Relaxed surfaces of BiOS (I4/mmm)

Miller indices refer to the conventional cell with roughly a = 4.0 Å, c = 14.8 Å. A slab's termination, or an adsorbate's site, needn't be the most stable one. Unless it was free, the lattice is the bulk crystal's, which may come from another functional.

A (101) slab (8 Bi, 8 O and 8 S atoms), relaxed in r2SCAN+rVV10:
24
Lattice="3.9151 0 0 -1.9575 7.5472 0 0 0 28.3528" pbc="T T F"
O 1.958 2.75 7.449
Bi 0 1.542 7.454
S 0 5.506 7.831
S 0 7.369 8.747
O 0 2.518 9.319
Bi 1.958 3.917 9.292
Bi 0 0.97 11.233
O 1.958 2.226 11.309
S 0 4.898 11.792
S 0 6.78 12.673
O 0 1.917 13.212
Bi 1.958 3.217 13.291
Bi 0 0.268 15.061
O 1.958 1.568 15.141
S 0 4.252 15.68
S 0 6.134 16.561
O 0 1.259 17.043
Bi 1.958 2.516 17.12
O 1.958 0.968 19.034
Bi 1.958 7.116 19.061
S 0 3.664 19.605
S 0 5.527 20.521
O 0 0.735 20.904
Bi 1.958 1.943 20.899

A (112) slab (10 Bi, 10 O and 10 S atoms), relaxed in r2SCAN+rVV10:
30
Lattice="5.5367 0 0 0 7.7969 0 0 0 26.4979" pbc="T T F"
Bi 0 3.696 7.639
S 2.768 4.865 7.798
O 1.315 2.088 8.186
O 4.222 2.088 8.186
S 2.768 6.834 8.449
Bi 0 0.399 8.906
Bi 2.768 2.66 9.777
S 0 4.014 10.274
O 1.361 0.945 10.649
O 4.176 0.945 10.649
S 0 5.918 11.008
Bi 2.768 7.069 11.4
Bi 0 1.591 12.444
S 2.768 2.884 12.923
O 1.36 7.764 13.249
O 4.177 7.764 13.249
S 2.768 4.846 13.574
Bi 0 6.14 14.054
Bi 2.768 0.661 15.098
S 0 1.813 15.49
O 1.361 6.785 15.848
O 4.176 6.785 15.848
S 0 3.716 16.224
Bi 2.768 5.07 16.721
Bi 0 7.331 17.592
S 2.768 0.897 18.049
O 1.315 5.643 18.312
O 4.222 5.643 18.312
S 2.768 2.865 18.699
Bi 0 4.034 18.859

A (102) slab (12 Bi, 12 O and 12 S atoms), relaxed in r2SCAN+rVV10:
36
Lattice="3.9151 0 0 0 16.5476 0 0 0 24.2848" pbc="T T F"
S 1.958 14.526 7.197
Bi 0 1.749 7.392
O 1.958 2.912 7.725
O 1.958 11.481 8.006
S 1.958 16.331 8.205
Bi 0 12.683 8.49
S 0 5.471 8.891
Bi 1.958 9.577 9.023
O 0 2.154 9.467
O 0 10.496 9.615
Bi 1.958 3.548 9.806
S 0 7.159 10.108
S 1.958 12.962 10.692
Bi 0 0.155 10.837
O 1.958 1.285 11.283
O 1.958 9.619 11.285
S 1.958 14.633 11.9
Bi 0 10.781 11.968
Bi 1.958 7.556 12.317
S 0 3.704 12.385
O 0 0.505 13.001
O 0 8.718 13
Bi 1.958 1.635 13.448
S 0 5.376 13.593
S 1.958 11.178 14.177
Bi 0 14.79 14.479
O 1.958 7.842 14.669
O 1.958 16.184 14.818
Bi 0 8.76 15.262
S 1.958 12.867 15.394
Bi 1.958 5.654 15.795
S 0 2.006 16.08
O 0 6.856 16.279
O 0 15.426 16.56
Bi 1.958 0.041 16.893
S 0 3.811 17.087

A (103) slab (10 Bi, 10 O and 10 S atoms), relaxed in r2SCAN+rVV10:
30
Lattice="3.9151 0 0 -1.9575 9.3603 0 0 0 28.179" pbc="T T F"
S 0 2.312 7.361
O 1.958 8.519 7.392
Bi 1.958 6.444 8.017
Bi 1.958 0.248 8.117
S 0 3.927 8.667
O 0 7.217 8.805
O 1.958 6.087 10.247
S 0 0.061 10.337
Bi 1.958 3.83 10.906
Bi 0 7.02 11.114
S 0 1.582 11.728
O 0 4.869 11.759
O 1.958 3.593 13.319
S 1.958 6.858 13.447
Bi 1.958 1.414 14.079
Bi 0 4.56 14.1
S 1.958 8.476 14.732
O 0 2.381 14.86
O 1.958 1.105 16.42
S 1.958 4.392 16.451
Bi 0 8.314 17.065
Bi 0 2.145 17.273
S 1.958 5.913 17.842
O 1.958 9.248 17.932
O 0 8.117 19.374
S 1.958 2.047 19.512
Bi 0 5.726 20.062
Bi 1.958 8.891 20.162
S 1.958 3.662 20.818
O 1.958 6.815 20.787

A (107) slab (12 Bi, 12 O and 12 S atoms), relaxed in r2SCAN+rVV10 with the first 15 atoms held:
36
Lattice="3.9151 0 0 -1.9575 15.5207 0 0 0 25.2412" pbc="T T F"
Bi 0 5.731 10.657
S 1.958 8.089 10.921
S 1.958 12.516 10.907
Bi 0 14.874 11.172
O 1.958 1.678 11.374
O 1.958 15.471 12.293
Bi 0 2.275 12.495
S 1.958 9.06 12.746
S 1.958 4.633 12.76
Bi 0 11.417 13.01
O 0 13.742 13.212
O 1.958 12.014 14.132
Bi 1.958 14.339 14.334
S 1.958 1.176 14.598
S 1.958 5.603 14.584
S 0 3.948 7.226
Bi 1.958 5.902 7.493
O 1.958 8.49 7.689
S 1.958 13.994 7.781
O 0 6.793 8.642
Bi 0 8.931 8.657
S 1.958 12.098 8.92
S 0 0.058 9.034
Bi 1.958 2.827 9.294
O 1.958 5.101 9.56
O 0 3.372 10.441
Bi 0 8.105 14.927
O 0 10.295 15.026
O 1.958 8.401 16.117
Bi 1.958 11.306 16.191
S 1.958 2.227 16.389
Bi 0 4.366 16.436
S 0 13.128 16.56
O 0 6.839 16.974
O 1.958 5.048 17.629
Bi 1.958 7.133 17.894

A (001) slab (16 Bi, 16 O and 16 S atoms), relaxed in r2SCAN+rVV10 with the first 20 atoms held:
48
Lattice="7.8301 0 0 3.9151 7.8301 0 0 0 29.0377" pbc="T T F"
S 1.958 1.958 12.452
S 5.873 1.958 12.452
S 5.873 5.873 12.452
S 9.788 5.873 12.452
S 1.958 1.958 14.519
S 5.873 1.958 14.519
S 5.873 5.873 14.519
S 9.788 5.873 14.519
Bi 0 0 15.86
Bi 3.915 0 15.86
Bi 3.915 3.915 15.86
Bi 7.83 3.915 15.86
O 1.958 0 17.13
O 5.873 0 17.13
O 3.915 1.958 17.13
O 7.83 1.958 17.13
O 1.958 3.915 17.13
O 5.873 3.915 17.13
O 3.915 5.873 17.13
O 7.83 5.873 17.13
S 3.915 0.177 7.201
S 7.83 0.177 7.201
Bi 1.959 1.617 8.421
Bi 5.874 1.618 8.423
Bi 5.872 5.95 8.658
Bi 9.788 5.95 8.658
O 5.872 4.052 9.806
O 9.788 4.053 9.807
O 3.915 5.9 9.785
O 7.83 5.9 9.784
O 3.915 1.928 9.898
O 7.829 1.929 9.897
O 5.872 7.789 9.878
O 9.787 7.789 9.878
Bi 3.915 3.899 11.015
Bi 7.83 3.899 11.015
Bi 3.914 0.075 11.215
Bi 7.83 0.075 11.215
Bi 1.956 2.053 18.359
Bi 9.788 5.795 18.371
Bi 5.872 2.124 18.509
Bi 5.873 5.582 18.59
S 3.997 3.909 19.722
S 7.749 3.91 19.721
S 8 7.824 20.128
S 11.573 7.824 20.13
S 4.817 0.08 21.939
S 6.927 0.078 21.941
